Relaxed point defects in ZrB2 (P6/mmm)

Each is one defect in a periodic cell, named by the atoms that it adds and removes. Nearby atoms may have rearranged, and its site needn't be the most stable one. Unless it was free, the lattice is the bulk crystal's, which may come from another functional.

Cr in place of one Zr atom (B54CrZr26, net moment 3.1 μB), relaxed in r2SCAN:
81
Lattice="4.7513 8.2295 0 4.7513 -8.2295 0 0 0 -10.6524" pbc="T T T"
Zr 3.179 -5.499 -10.651
Zr 1.579 -2.727 -10.651
Cr 0.004 0.001 -10.65
Zr 3.154 0.002 -10.651
Zr 6.355 0.002 -10.651
Zr 1.579 2.731 -10.651
Zr 4.754 2.745 -10.651
Zr 3.179 5.502 -10.651
B 4.755 -6.423 -8.897
B 4.754 -4.576 -8.882
B 3.168 -3.657 -8.885
B 6.34 -3.657 -8.885
B 3.165 -1.824 -8.881
B 6.344 -1.824 -8.881
B 1.566 -0.901 -8.896
B 4.754 -0.91 -8.885
B 7.943 -0.901 -8.897
B 1.567 0.904 -8.896
B 4.754 0.914 -8.885
B 7.942 0.904 -8.896
B 3.165 1.827 -8.881
B 6.344 1.827 -8.881
B 3.168 3.661 -8.885
B 6.34 3.661 -8.885
B 4.754 4.58 -8.881
B 4.754 6.426 -8.896
Zr 3.172 -5.488 -7.11
Zr 1.585 -2.738 -7.11
Zr 4.754 -2.741 -7.104
Zr 0.003 0.002 -7.087
Zr 3.167 0.002 -7.11
Zr 6.342 0.002 -7.11
Zr 1.585 2.742 -7.11
Zr 4.754 2.745 -7.104
Zr 3.172 5.491 -7.11
B 4.754 -6.397 -5.325
B 4.754 -4.571 -5.325
B 3.171 -3.656 -5.325
B 6.338 -3.656 -5.325
B 3.17 -1.827 -5.325
B 6.339 -1.827 -5.325
B 1.589 -0.914 -5.325
B 4.754 -0.913 -5.325
B 7.92 -0.914 -5.325
B 1.589 0.917 -5.325
B 4.754 0.916 -5.325
B 7.92 0.917 -5.325
B 3.17 1.83 -5.325
B 6.339 1.83 -5.325
B 3.171 3.659 -5.325
B 6.338 3.659 -5.325
B 4.754 4.574 -5.325
B 4.754 6.4 -5.325
Zr 0.003 0.002 -3.563
Zr 3.172 -5.488 -3.54
Zr 1.585 -2.738 -3.54
Zr 4.754 -2.741 -3.547
Zr 3.167 0.002 -3.54
Zr 6.342 0.002 -3.54
Zr 1.585 2.742 -3.54
Zr 4.754 2.745 -3.547
Zr 3.172 5.491 -3.54
B 4.755 -6.423 -1.754
B 4.754 -4.576 -1.769
B 3.168 -3.657 -1.765
B 6.34 -3.657 -1.765
B 3.165 -1.824 -1.769
B 6.344 -1.824 -1.769
B 1.566 -0.901 -1.754
B 4.754 -0.91 -1.765
B 7.942 -0.901 -1.754
B 1.566 0.904 -1.754
B 4.754 0.914 -1.765
B 7.943 0.904 -1.753
B 3.165 1.827 -1.769
B 6.344 1.827 -1.769
B 3.168 3.661 -1.765
B 6.34 3.661 -1.765
B 4.754 4.58 -1.769
B 4.754 6.427 -1.754
Zr 4.754 -2.741 0.001
